Relaxed crystal structures

GdSi (Pnma), relaxed in PBE:
{"group": "Pnma", "cell": {"a": 8.015, "b": 3.875, "c": 5.753}, "sites": [["Gd", "4c", 0.1797, 0.25, 0.1142], ["Si", "4c", 0.0368, 0.25, 0.6269]]}

Gd3Si5 (P-62m), relaxed in PBE:
{"group": "P-62m", "cell": {"a": 6.674, "c": 4.217}, "sites": [["Gd", "3f", 0.6477, 0, 0], ["Si", "3g", 0.2801, 0, 0.5], ["Si", "2d", "1/3", "2/3", 0.5]]}

GdAlSi (I41md), relaxed in PBE:
{"group": "I4_1md", "cell": {"a": 4.142, "c": 14.517}, "sites": [["Gd", "4a", 0, 0, 0], ["Al", "4a", 0, 0, 0.4163], ["Si", "4a", 0, 0, 0.5814]]}

GdTiSi (P4/nmm), relaxed in PBE:
{"group": "P4/nmm", "origin": 2, "cell": {"a": 4.052, "c": 7.657}, "sites": [["Gd", "2c", 0.25, 0.25, 0.6521], ["Ti", "2a", 0.75, 0.25, 0], ["Si", "2c", 0.25, 0.25, 0.2306]]}

GdCoSi2 (Cmcm), relaxed in PBE:
{"group": "Cmcm", "cell": {"a": 4.061, "b": 16.318, "c": 3.995}, "sites": [["Gd", "4c", 0, 0.108, 0.25], ["Co", "4c", 0, 0.3204, 0.25], ["Si", "4c", 0, 0.4571, 0.25], ["Si", "4c", 0, 0.7502, 0.25]]}

GdScSi2 (Pmmn), relaxed in PBE:
{"group": "Pmmn", "origin": 2, "cell": {"a": 4.144, "b": 3.775, "c": 10.351}, "sites": [["Gd", "2a", 0.25, 0.25, 0.8873], ["Sc", "2b", 0.25, 0.75, 0.6061], ["Si", "2a", 0.25, 0.25, 0.1884], ["Si", "2b", 0.25, 0.75, 0.3402]]}

Gd3Si5B (P-62m), relaxed in PBE:
{"group": "P-62m", "cell": {"a": 6.741, "c": 4.124}, "sites": [["Gd", "3f", 0.6666, 0, 0], ["Si", "3g", 0.3033, 0, 0.5], ["Si", "2d", "1/3", "2/3", 0.5], ["B", "1b", 0, 0, 0.5]]}

LiGdSi (P-62m), relaxed in PBE:
{"group": "P-62m", "cell": {"a": 7.083, "c": 4.268}, "sites": [["Gd", "3g", 0.5756, 0, 0.5], ["Li", "3f", 0.2318, 0, 0], ["Si", "2c", "1/3", "2/3", 0], ["Si", "1b", 0, 0, 0.5]]}

Gd2Si2B3 (Immm), relaxed in PBE:
{"group": "Immm", "cell": {"a": 4.147, "b": 4.056, "c": 25.702}, "sites": [["Gd", "4i", 0, 0, 0.4268], ["Gd", "4j", 0.5, 0, 0.2061], ["Si", "4i", 0, 0, 0.1256], ["Si", "4j", 0.5, 0, 0.3239], ["B", "4i", 0, 0, 0.0489], ["B", "4e", 0.3017, 0, 0], ["B", "4g", 0, 0.3005, 0]]}

GdScSi2 (Pmn21), relaxed in PBE:
{"group": "Pmn2_1", "cell": {"a": 3.77, "b": 7.715, "c": 5.558}, "sites": [["Gd", "2a", 0, 0.9271, 0.114], ["Sc", "2a", 0, 0.4319, 0.3814], ["Si", "2a", 0, 0.7734, 0.6313], ["Si", "2a", 0, 0.303, 0.8671]]}

GdTiSi2 (Pmn21), relaxed in PBE:
{"group": "Pmn2_1", "cell": {"a": 3.737, "b": 7.377, "c": 5.351}, "sites": [["Gd", "2a", 0, 0.9254, 0.114], ["Ti", "2a", 0, 0.435, 0.3709], ["Si", "2a", 0, 0.7586, 0.6298], ["Si", "2a", 0, 0.3189, 0.8517]]}

Gd2MgSi2 (P4/mbm), relaxed in PBE:
{"group": "P4/mbm", "cell": {"a": 7.25, "c": 4.243}, "sites": [["Gd", "4h", 0.1784, 0.6784, 0.5], ["Mg", "2a", 0, 0, 0], ["Si", "4g", 0.3829, 0.8829, 0]]}

GdSiB (P-6m2), relaxed in PBE:
{"group": "P-6m2", "cell": {"a": 3.571, "c": 4.194}, "sites": [["Gd", "1a", 0, 0, 0], ["Si", "1d", "1/3", "2/3", 0.5], ["B", "1f", "2/3", "1/3", 0.5]]}
